Relaxed crystal structures

ZnInPTe (Pmn21), relaxed in r2SCAN+rVV10:
{"group": "Pmn2_1", "cell": {"a": 4.221, "b": 8.462, "c": 5.982}, "sites": [["In", "2a", 0, 0.1076, 0], ["P", "2a", 0, 0.8723, 0.7364], ["Zn", "2a", 0, 0.6444, 0.953], ["Te", "2a", 0, 0.3784, 0.7162]]}

ZnInPTe (R3m), relaxed in r2SCAN+rVV10:
{"group": "R3m", "cell": {"a": 4.224, "c": 20.771}, "sites": [["In", "3a", 0, 0, 0], ["Te", "3a", 0, 0, 0.1371], ["Zn", "3a", 0, 0, 0.5179], ["P", "3a", 0, 0, 0.6301]]}

ZnInPTe (Pmn21), relaxed in r2SCANh:
{"group": "Pmn2_1", "cell": {"a": 4.235, "b": 8.49, "c": 5.995}, "sites": [["In", "2a", 0, 0.1071, 0], ["P", "2a", 0, 0.8731, 0.7355], ["Zn", "2a", 0, 0.6447, 0.9525], ["Te", "2a", 0, 0.3776, 0.7169]]}

MgInAsTe (Pmn21), relaxed in r2SCAN+rVV10:
{"group": "Pmn2_1", "cell": {"a": 4.377, "b": 8.924, "c": 6.256}, "sites": [["In", "2a", 0, 0.0981, 0], ["As", "2a", 0, 0.8729, 0.7321], ["Mg", "2a", 0, 0.6361, 0.9718], ["Te", "2a", 0, 0.3669, 0.7441]]}

ZnInPTe (P3m1), relaxed in r2SCAN+rVV10:
{"group": "P3m1", "cell": {"a": 4.21, "c": 6.974}, "sites": [["In", "1b", "1/3", "2/3", 0], ["Te", "1b", "1/3", "2/3", 0.4085], ["Zn", "1c", "2/3", "1/3", 0.5536], ["P", "1c", "2/3", "1/3", 0.889]]}

Zn2InPTe2 (Imm2), relaxed in r2SCAN+rVV10:
{"group": "Imm2", "cell": {"a": 4.242, "b": 12.752, "c": 6.023}, "sites": [["In", "2a", 0, 0, 0], ["P", "2b", 0, 0.5, 0.7298], ["Zn", "4d", 0, 0.349, 0.9438], ["Te", "4d", 0, 0.1724, 0.7031]]}

ZnIn2P2Te (Imm2), relaxed in r2SCAN+rVV10:
{"group": "Imm2", "cell": {"a": 4.195, "b": 12.577, "c": 5.967}, "sites": [["Zn", "2a", 0, 0, 0], ["Te", "2b", 0, 0.5, 0.7767], ["In", "4d", 0, 0.3188, 0.0665], ["P", "4d", 0, 0.1607, 0.8032]]}

Zn3InAsTe3 (Pmm2), relaxed in r2SCAN+rVV10:
{"group": "Pmm2", "cell": {"a": 4.303, "b": 8.598, "c": 6.086}, "sites": [["In", "1a", 0, 0, 0], ["As", "1c", 0.5, 0, 0.2406], ["Zn", "2h", 0.5, 0.2384, 0.4517], ["Te", "2g", 0, 0.2559, 0.7067], ["Zn", "1b", 0, 0.5, 0.968], ["Te", "1d", 0.5, 0.5, 0.2168]]}

CdIn2P2Te (Imm2), relaxed in r2SCAN+rVV10:
{"group": "Imm2", "cell": {"a": 4.235, "b": 12.986, "c": 6.145}, "sites": [["Cd", "2a", 0, 0, 0], ["Te", "2b", 0, 0.5, 0.8104], ["In", "4d", 0, 0.3163, 0.0677], ["P", "4d", 0, 0.1698, 0.7962]]}

ZnInAlAs2Te (Cm), relaxed in r2SCAN+rVV10:
{"group": "Im", "cell": {"a": 12.619, "b": 4.181, "c": 5.951, "beta": 89.79}, "sites": [["Zn", "2a", 0, 0, 0], ["As", "2a", 0.1578, 0, 0.7652], ["In", "2a", 0.3153, 0, 0.0495], ["Te", "2a", 0.5041, 0, 0.7774], ["Al", "2a", 0.6735, 0, 0.0459], ["As", "2a", 0.8306, 0, 0.8081]]}

Zn4In2AsPTe4 (Pmm2), relaxed in r2SCAN+rVV10:
{"group": "Pmm2", "cell": {"a": 4.268, "b": 12.835, "c": 6.055}, "sites": [["In", "1a", 0, 0, 0], ["P", "1c", 0.5, 0, 0.2277], ["In", "1d", 0.5, 0.5, 0.4868], ["As", "1b", 0, 0.5, 0.7303], ["Zn", "2h", 0.5, 0.1499, 0.4424], ["Te", "2g", 0, 0.1697, 0.6999], ["Zn", "2g", 0, 0.3424, 0.9446], ["Te", "2h", 0.5, 0.3247, 0.2007]]}

ZnIn2P2Te (Pmn21), relaxed in r2SCAN+rVV10:
{"group": "Pmn2_1", "cell": {"a": 4.199, "b": 12.634, "c": 5.945}, "sites": [["In", "2a", 0, 0.0844, 0], ["P", "2a", 0, 0.2484, 0.7505], ["Zn", "2a", 0, 0.4014, 0.9653], ["Te", "2a", 0, 0.5805, 0.7293], ["In", "2a", 0, 0.7621, 0.0109], ["P", "2a", 0, 0.9203, 0.7467]]}

ZnIn2P2Te (P-3m1), relaxed in r2SCAN+rVV10:
{"group": "P-3m1", "cell": {"a": 4.153, "c": 21.213}, "sites": [["Zn", "2d", "2/3", "1/3", 0.0585], ["P", "2d", "1/3", "2/3", 0.0723], ["In", "2d", "1/3", "2/3", 0.19], ["P", "2c", 0, 0, 0.2338], ["In", "2c", 0, 0, 0.3505], ["Te", "2d", "2/3", "1/3", 0.4187]]}
